Relaxed crystal structures

Nb4CuSn2Si (I4/mcm), relaxed in r2SCAN:
{"group": "I4/mcm", "cell": {"a": 10.564, "c": 4.981}, "sites": [["Cu", "4b", 0, 0.5, 0.25], ["Nb", "16k", 0.0803, 0.2041, 0], ["Si", "4a", 0, 0, 0.25], ["Sn", "8h", 0.1537, 0.6537, 0]]}

MgNb4Sn2Si (I4/mcm), relaxed in r2SCAN:
{"group": "I4/mcm", "cell": {"a": 10.67, "c": 5.117}, "sites": [["Mg", "4b", 0, 0.5, 0.25], ["Nb", "16k", 0.0741, 0.2058, 0], ["Si", "4a", 0, 0, 0.25], ["Sn", "8h", 0.1651, 0.6651, 0]]}

TiNb4Sn2Si (I4/mcm), relaxed in r2SCAN:
{"group": "I4/mcm", "cell": {"a": 10.64, "c": 5.053}, "sites": [["Ti", "4b", 0, 0.5, 0.25], ["Nb", "16k", 0.0722, 0.2084, 0], ["Si", "4a", 0, 0, 0.25], ["Sn", "8h", 0.1641, 0.6641, 0]]}

Nb4VSn2Si (I4/mcm), relaxed in r2SCAN:
{"group": "I4/mcm", "cell": {"a": 10.581, "c": 5.035}, "sites": [["V", "4b", 0, 0.5, 0.25], ["Nb", "16k", 0.0746, 0.2086, 0], ["Si", "4a", 0, 0, 0.25], ["Sn", "8h", 0.1608, 0.6608, 0]]}

Nb4VSn2Si (I4/mcm), relaxed in PBE:
{"group": "I4/mcm", "cell": {"a": 10.574, "c": 5.058}, "sites": [["V", "4b", 0, 0.5, 0.25], ["Nb", "16k", 0.074, 0.2102, 0], ["Si", "4a", 0, 0, 0.25], ["Sn", "8h", 0.1608, 0.6608, 0]]}

Nb4VSn2Ge (I4/mcm), relaxed in r2SCAN:
{"group": "I4/mcm", "cell": {"a": 10.578, "c": 5.103}, "sites": [["V", "4b", 0, 0.5, 0.25], ["Nb", "16k", 0.0753, 0.2153, 0], ["Ge", "4a", 0, 0, 0.25], ["Sn", "8h", 0.1612, 0.6612, 0]]}

ZrNb4AlSn2 (I4/mcm), relaxed in PBE:
{"group": "I4/mcm", "cell": {"a": 10.84, "c": 5.22}, "sites": [["Zr", "4b", 0, 0.5, 0.25], ["Nb", "16k", 0.0703, 0.214, 0], ["Al", "4a", 0, 0, 0.25], ["Sn", "8h", 0.171, 0.671, 0]]}

Nb4AlSn2Si (I4/mcm), relaxed in r2SCAN:
{"group": "I4/mcm", "cell": {"a": 10.623, "c": 5.06}, "sites": [["Al", "4b", 0, 0.5, 0.25], ["Nb", "16k", 0.074, 0.2087, 0], ["Si", "4a", 0, 0, 0.25], ["Sn", "8h", 0.1649, 0.6649, 0]]}

TiNb4GaSn2 (I4/mcm), relaxed in r2SCAN:
{"group": "I4/mcm", "cell": {"a": 10.665, "c": 5.107}, "sites": [["Ti", "4b", 0, 0.5, 0.25], ["Nb", "16k", 0.074, 0.215, 0], ["Ga", "4a", 0, 0, 0.25], ["Sn", "8h", 0.1638, 0.6638, 0]]}
